Relaxed point defects in Al2SiZnGaN5 (P21)

Each is one defect in a periodic cell, named by the atoms that it adds and removes. Nearby atoms may have rearranged, and its site needn't be the most stable one. Unless it was free, the lattice is the bulk crystal's, which may come from another functional.

Hf in place of one Ga atom (Al32Ga15HfN80Si16Zn16, charge +1), loosely relaxed in r2SCAN:
160
Lattice="6.2576 -10.0953 0.0003 6.2576 10.0953 0.0003 -1.5634 0 13.3531" pbc="T T T"
N 6.393 9.449 0.83
Al 6.24 -7.579 0.888
N 6.428 -5.69 0.871
Al 3.131 -2.541 0.891
Al 6.256 -2.541 0.891
Al 9.39 -2.535 0.896
N 2.946 -0.645 0.865
N 6.43 -0.645 0.869
N 9.21 -0.644 0.863
Al 3.128 2.516 0.891
Al 6.253 2.516 0.893
Al 9.388 2.514 0.896
N 2.957 4.404 0.867
N 6.425 4.406 0.872
N 9.212 4.406 0.866
Al 6.237 7.556 0.882
N 7.822 -3.3 1.603
Si 1.52 -0.002 1.641
N 1.554 1.745 1.59
N 7.818 1.753 1.604
N 7.814 6.799 1.589
Zn 4.687 -5.061 1.738
Si 7.825 -5.049 1.702
Zn 4.701 0.011 1.687
Si 7.826 0.004 1.702
Zn 10.933 0.001 1.74
Si 7.821 5.048 1.7
Zn 4.687 5.054 1.739
N 4.693 -3.005 1.881
N 4.688 2.054 1.892
N 10.947 2.057 1.892
N 4.69 7.101 1.89
N 1.462 -0.508 3.318
N 7.833 -5.535 3.394
N 7.838 -0.483 3.389
N 7.831 4.587 3.397
Zn 1.529 -2.566 3.469
Zn 7.832 -2.523 3.488
Zn 1.536 2.541 3.468
Zn 7.831 2.546 3.487
Si 4.684 -7.542 3.569
N 4.683 -5.798 3.614
Si 4.732 -2.539 3.554
N 4.772 -0.788 3.565
N 10.918 -0.765 3.604
Si 4.719 2.575 3.559
N 4.693 4.303 3.609
Si 4.683 7.589 3.569
N 6.104 -8.129 4.427
Ga 3.139 -5.017 4.437
Ga 6.256 -5.046 4.413
N 6.122 -3.097 4.432
N 9.531 -3.085 4.431
N 3.28 -3.021 4.431
Ga -0.075 0.022 4.412
Hf 3.112 -0.05 4.433
Ga 6.305 0.036 4.417
Ga 9.39 0.021 4.439
N 3.29 1.997 4.431
N 6.114 1.975 4.429
N 9.531 1.97 4.429
Ga 3.14 5.067 4.436
Ga 6.25 5.07 4.416
N 6.1 7.017 4.433
Al 6.241 -7.554 6.228
N 6.279 -5.664 6.248
Al 6.249 -2.51 6.227
Al 9.406 -2.507 6.222
N 0.023 -0.608 6.245
N 6.27 -0.609 6.244
Al 6.246 2.548 6.231
Al 9.407 2.545 6.221
N 6.271 4.438 6.248
Al 6.238 7.587 6.229
N 3.124 -5.648 6.302
Al 3.157 -2.557 6.269
N 9.38 -0.612 6.304
Al 3.153 2.565 6.254
N 3.125 4.443 6.307
N 3.128 -0.648 6.41
N 7.836 -3.136 7.048
N 1.581 1.901 7.046
N 7.836 1.912 7.047
N 4.684 -8.181 7.105
Al 4.724 -5.039 7.137
Al 7.808 -5.028 7.138
N 1.569 -3.143 7.058
N 4.701 -3.146 7.117
Al 7.813 0.018 7.139
Al 10.967 0.021 7.135
N 4.687 1.908 7.109
Al 4.719 5.073 7.136
Al 7.804 5.058 7.141
N 4.683 6.964 7.107
Al 1.527 0.015 7.188
Al 4.745 0.02 7.185
Ga 4.706 -7.558 8.947
N 4.849 -5.613 8.926
N 7.68 -5.613 8.924
Ga 1.556 -2.518 8.935
Ga 7.818 -2.511 8.92
N 7.678 -0.563 8.922
N 11.103 -0.563 8.922
Ga 1.559 2.539 8.929
Ga 7.817 2.538 8.922
N 4.847 4.483 8.923
N 7.678 4.484 8.927
Ga 4.705 7.585 8.948
Ga 4.713 -2.518 8.959
N 1.416 -0.571 8.952
N 4.854 -0.571 8.951
Ga 4.709 2.54 8.955
N 6.275 -3.292 9.743
N 0.01 1.758 9.738
N 6.271 1.759 9.741
N 6.264 6.805 9.743
Si 6.265 -5.032 9.781
Si -0.004 0.019 9.787
Si 6.272 0.019 9.79
Si 6.261 5.065 9.781
Zn 3.136 -5.049 9.859
Zn 3.136 -0.001 9.871
Zn 9.388 0.004 9.852
Zn 3.135 5.048 9.859
N 3.129 -3.011 9.959
N 9.383 -3.012 9.953
N 3.128 2.035 9.957
N 9.384 2.04 9.955
N 6.259 -5.523 11.46
N -0.007 -0.474 11.461
N 6.261 -0.474 11.465
N 6.256 4.573 11.46
Zn 6.258 -7.574 11.602
Si 3.128 -2.528 11.646
Zn 6.262 -2.529 11.604
Si 9.38 -2.527 11.638
Si 3.127 2.521 11.644
Zn 6.26 2.521 11.604
Si 9.382 2.525 11.641
Zn 6.256 7.566 11.604
N 3.128 -5.823 11.75
N 9.376 -0.778 11.735
N 3.128 4.268 11.75
N 3.129 -0.779 11.757
Al 4.7 -5.062 12.448
Al 7.817 -5.06 12.447
Al 1.555 -0.013 12.439
Al 4.702 -0.013 12.446
Al 7.817 -0.01 12.447
Al 10.939 -0.008 12.423
Al 4.697 5.033 12.448
Al 7.815 5.035 12.445
N 4.519 -8.213 12.473
N 1.735 -3.169 12.48
N 4.524 -3.17 12.478
N 7.992 -3.169 12.482
N 1.735 1.877 12.481
N 4.521 1.878 12.481
N 7.992 1.881 12.482
N 4.518 6.923 12.471

Hf in place of one Ga atom (Al32Ga15HfN80Si16Zn16, charge -1), loosely relaxed in r2SCAN:
160
Lattice="6.2576 -10.0953 0.0003 6.2576 10.0953 0.0003 -1.5634 0 13.3531" pbc="T T T"
N 2.987 -0.633 0.754
N 6.402 9.46 0.752
Al 6.258 -7.577 0.887
N 6.427 -5.68 0.875
Al 3.135 -2.515 0.881
Al 6.24 -2.516 0.918
Al 9.391 -2.526 0.911
N 6.41 -0.626 0.892
N 9.212 -0.635 0.889
Al 3.146 2.513 0.889
Al 6.254 2.509 0.901
Al 9.4 2.515 0.903
N 2.958 4.41 0.87
N 6.437 4.398 0.863
N 9.228 4.403 0.865
Al 6.255 7.573 0.881
Si 1.572 -0.026 1.549
N 7.817 -3.288 1.608
N 1.57 1.739 1.562
N 7.829 1.755 1.603
N 7.825 6.782 1.56
Si 7.825 -5.038 1.709
Si 7.811 0.006 1.724
Zn 10.972 -0.013 1.747
Si 7.831 5.044 1.694
Zn 4.703 5.053 1.739
Zn 4.69 -5.015 1.753
Zn 4.633 -0.003 1.814
N 4.676 -2.96 1.912
N 4.7 2.063 1.89
N 10.962 2.056 1.892
N 4.701 7.103 1.886
N 1.545 -0.656 3.093
N 7.823 -5.526 3.392
N 7.782 -0.469 3.411
N 7.832 4.571 3.389
Zn 1.587 -2.583 3.469
Zn 7.805 -2.509 3.51
Zn 1.626 2.528 3.475
Zn 7.825 2.526 3.499
Si 4.684 -7.523 3.564
N 4.674 -5.788 3.605
Si 4.648 -2.463 3.608
N 10.886 -0.791 3.61
Si 4.713 2.565 3.572
N 4.708 4.314 3.598
Si 4.665 7.581 3.574
N 4.562 -0.726 3.695
N 6.115 -8.058 4.417
Ga 6.241 -5.021 4.409
N 6.087 -3.067 4.435
N 9.517 -3.104 4.437
Hf 0.199 0.013 4.413
Ga 6.173 0.016 4.428
Ga 9.367 0.008 4.443
N 3.319 2.043 4.433
N 6.124 1.974 4.431
N 9.543 1.966 4.429
Ga 3.141 5.039 4.443
Ga 6.257 5.075 4.411
N 6.098 7.029 4.442
Ga 3.135 -5.033 4.451
N 3.262 -3.099 4.469
Ga 2.908 0.051 4.654
Al 6.268 -7.538 6.245
N 6.284 -5.656 6.248
Al 6.241 -2.507 6.235
Al 9.403 -2.518 6.227
Al 3.159 2.537 6.227
Al 6.247 2.54 6.224
Al 9.415 2.531 6.224
N 6.275 4.434 6.249
N 3.131 -5.678 6.316
Al 3.179 -2.539 6.285
N 6.294 -0.613 6.267
N 9.369 -0.619 6.315
N 3.126 4.433 6.32
Al 6.227 7.542 6.269
N -0.058 -0.698 6.362
N 3.259 -0.738 6.587
Al 1.6 0 7.017
N 4.695 -8.19 7.106
Al 4.731 -5.052 7.142
Al 7.814 -5.032 7.144
N 1.575 -3.176 7.058
N 4.724 -3.188 7.13
N 7.835 -3.139 7.057
Al 7.812 0.013 7.144
N 1.589 1.929 7.075
N 4.705 1.911 7.122
N 7.842 1.908 7.054
Al 4.712 5.049 7.142
Al 7.813 5.045 7.142
N 4.661 6.93 7.126
Al 4.775 0.008 7.21
Al 10.948 0.001 7.166
Ga 4.715 -7.559 8.948
N 4.856 -5.617 8.937
N 7.682 -5.601 8.937
Ga 1.565 -2.48 8.9
Ga 4.715 -2.498 8.942
Ga 7.817 -2.51 8.925
N 7.691 -0.558 8.939
N 1.42 -0.541 8.899
Ga 1.569 2.536 8.923
Ga 7.822 2.54 8.922
N 4.857 4.481 8.935
N 7.683 4.481 8.932
N 4.899 -0.561 8.994
N 11.082 -0.558 8.953
Ga 4.722 2.533 8.955
Ga 4.708 7.587 8.952
N 0.014 1.765 9.741
N 6.278 6.812 9.736
Si 6.268 -5.022 9.789
N 6.273 -3.283 9.758
Si 0.015 0.022 9.751
Zn 3.138 0.002 9.815
Si 6.294 0.022 9.824
N 6.288 1.763 9.761
Si 6.271 5.073 9.783
Zn 3.139 -5.033 9.851
N 3.132 -3.003 9.95
Zn 9.385 0.014 9.861
Zn 3.141 5.05 9.858
N 9.384 -3.011 9.961
N 3.142 2.047 9.961
N 9.388 2.05 9.958
N 0.011 -0.465 11.429
N 6.263 -5.51 11.471
N 6.279 -0.463 11.502
N 6.267 4.582 11.465
Zn 6.269 -7.564 11.597
Si 3.137 -2.515 11.633
Zn 6.264 -2.519 11.616
Si 9.383 -2.521 11.642
Si 3.141 2.532 11.64
Zn 6.269 2.53 11.615
Si 9.39 2.539 11.64
Zn 6.268 7.579 11.597
N 3.136 -5.81 11.748
N 3.157 -0.769 11.718
N 9.37 -0.773 11.733
N 3.137 4.28 11.753
Al 1.587 0.002 12.379
Al 10.949 0.003 12.377
Al 7.825 5.046 12.45
N 4.527 -8.199 12.462
Al 7.824 -5.052 12.455
Al 4.703 -5.046 12.456
N 1.748 -3.164 12.471
N 4.523 -3.155 12.492
N 7.998 -3.161 12.494
Al 4.702 -0.008 12.463
Al 7.828 -0.004 12.475
N 1.747 1.894 12.466
N 4.53 1.886 12.481
N 8.007 1.888 12.488
Al 4.707 5.042 12.45
N 4.523 6.928 12.467

Hf in place of one Ga atom (Al32Ga15HfN80Si16Zn16, atomic moments summing to 0.6 μB), relaxed in r2SCAN:
160
Lattice="6.2576 -10.0953 0.0003 6.2576 10.0953 0.0003 -1.5634 0 13.3531" pbc="T T T"
N 2.96 -0.641 0.819
N 6.399 9.456 0.789
Al 6.242 -7.579 0.886
N 6.429 -5.686 0.87
Al 3.133 -2.533 0.884
Al 6.252 -2.532 0.898
Al 9.395 -2.524 0.905
N 6.429 -0.637 0.874
N 9.22 -0.634 0.875
Al 3.13 2.517 0.89
Al 6.251 2.514 0.894
Al 9.391 2.513 0.896
N 2.959 4.409 0.867
N 6.425 4.405 0.867
N 9.213 4.404 0.86
Al 6.246 7.568 0.878
N 7.823 -3.292 1.601
Si 1.533 -0.014 1.604
N 1.556 1.743 1.577
N 7.819 1.755 1.6
N 7.818 6.793 1.574
Zn 4.685 -5.051 1.74
Si 7.825 -5.041 1.703
Zn 4.684 -0.002 1.727
Si 7.828 0.005 1.709
Si 7.823 5.047 1.694
Zn 4.693 5.071 1.739
Zn 10.968 -0.001 1.767
N 4.689 -2.998 1.884
N 4.688 2.057 1.889
N 10.947 2.06 1.887
N 4.7 7.12 1.895
N 1.494 -0.572 3.222
N 7.833 -5.527 3.391
N 7.845 -0.476 3.397
N 7.831 4.577 3.389
Zn 1.541 -2.575 3.467
Zn 7.83 -2.517 3.496
Zn 1.523 2.541 3.472
Zn 7.827 2.535 3.49
Si 4.68 -7.543 3.567
N 4.678 -5.797 3.607
Si 4.719 -2.519 3.565
N 4.734 -0.786 3.597
N 10.986 -0.743 3.638
Si 4.714 2.58 3.557
N 4.701 4.31 3.598
Si 4.707 7.613 3.581
N 6.089 -8.104 4.425
Ga 3.137 -5.023 4.435
Ga 6.251 -5.046 4.412
N 3.28 -3.051 4.437
N 6.119 -3.098 4.432
N 9.542 -3.075 4.429
Ga 6.277 0.022 4.413
Ga 9.423 0.017 4.438
N 3.284 2.035 4.42
N 6.107 1.972 4.425
N 9.526 1.971 4.427
Ga 3.147 5.071 4.43
Ga 6.254 5.069 4.413
N 6.109 7.006 4.442
Ga 0.071 0.033 4.486
Hf 3.005 0.015 4.458
Al 6.242 -7.555 6.224
N 6.276 -5.663 6.25
Al 6.245 -2.51 6.225
Al 9.405 -2.507 6.223
N 6.275 -0.611 6.248
Al 6.238 2.543 6.224
Al 9.404 2.541 6.219
Al 3.139 2.568 6.247
N 6.268 4.433 6.248
Al 6.223 7.569 6.245
N 3.123 -5.657 6.304
Al 3.164 -2.554 6.268
N -0.058 -0.665 6.32
N 9.365 -0.613 6.308
N 3.121 4.447 6.305
N 3.173 -0.682 6.43
N 7.833 -3.137 7.049
N 7.829 1.912 7.046
N 4.677 -8.183 7.106
Al 4.724 -5.045 7.136
Al 7.805 -5.028 7.138
N 1.571 -3.158 7.052
N 4.707 -3.16 7.119
Al 1.527 0.015 7.079
Al 7.806 0.017 7.135
N 1.576 1.925 7.064
N 4.68 1.907 7.105
Al 4.711 5.064 7.137
Al 7.803 5.053 7.137
N 4.666 6.943 7.117
Al 4.742 0.009 7.177
Al 10.941 0.014 7.153
Ga 4.706 -7.556 8.945
N 4.849 -5.611 8.93
N 7.679 -5.602 8.929
Ga 1.556 -2.495 8.911
Ga 7.816 -2.51 8.918
N 1.412 -0.55 8.907
N 7.675 -0.56 8.924
N 11.084 -0.558 8.942
Ga 1.556 2.541 8.927
Ga 4.708 2.536 8.95
Ga 7.814 2.539 8.918
N 4.848 4.481 8.926
N 7.677 4.483 8.926
Ga 4.703 7.589 8.946
Ga 4.711 -2.511 8.95
N 4.862 -0.565 8.954
N 6.271 -3.286 9.748
N 0.006 1.763 9.74
N 6.27 1.759 9.743
N 6.269 6.809 9.735
Si 6.264 -5.025 9.784
Si 0.001 0.021 9.765
Zn 3.124 0.004 9.836
Si 6.271 0.019 9.797
Si 6.262 5.069 9.778
Zn 3.133 -5.04 9.852
Zn 9.378 0.012 9.854
Zn 3.135 5.051 9.857
N 3.125 -3.005 9.951
N 9.38 -3.01 9.956
N 3.129 2.042 9.959
N 9.379 2.047 9.954
N 0.003 -0.47 11.443
N 6.259 -5.516 11.464
N 6.266 -0.469 11.475
N 6.258 4.577 11.459
Zn 6.259 -7.57 11.6
Si 3.129 -2.52 11.636
Zn 6.263 -2.524 11.608
Si 9.38 -2.522 11.638
Si 3.129 2.527 11.641
Zn 6.261 2.523 11.604
Si 9.381 2.533 11.638
Zn 6.259 7.571 11.597
N 3.13 -5.815 11.747
N 3.139 -0.772 11.735
N 9.372 -0.774 11.731
N 3.13 4.275 11.75
Al 4.7 -5.054 12.45
Al 7.819 -5.054 12.45
Al 1.566 -0.007 12.414
Al 4.702 -0.009 12.448
Al 10.943 -0.003 12.399
Al 4.699 5.038 12.446
Al 7.817 5.04 12.444
N 4.518 -8.206 12.466
N 1.739 -3.166 12.472
N 4.522 -3.162 12.478
N 7.995 -3.163 12.489
Al 7.822 -0.007 12.458
N 1.737 1.885 12.475
N 4.522 1.883 12.479
N 7.995 1.886 12.481
N 4.518 6.927 12.467
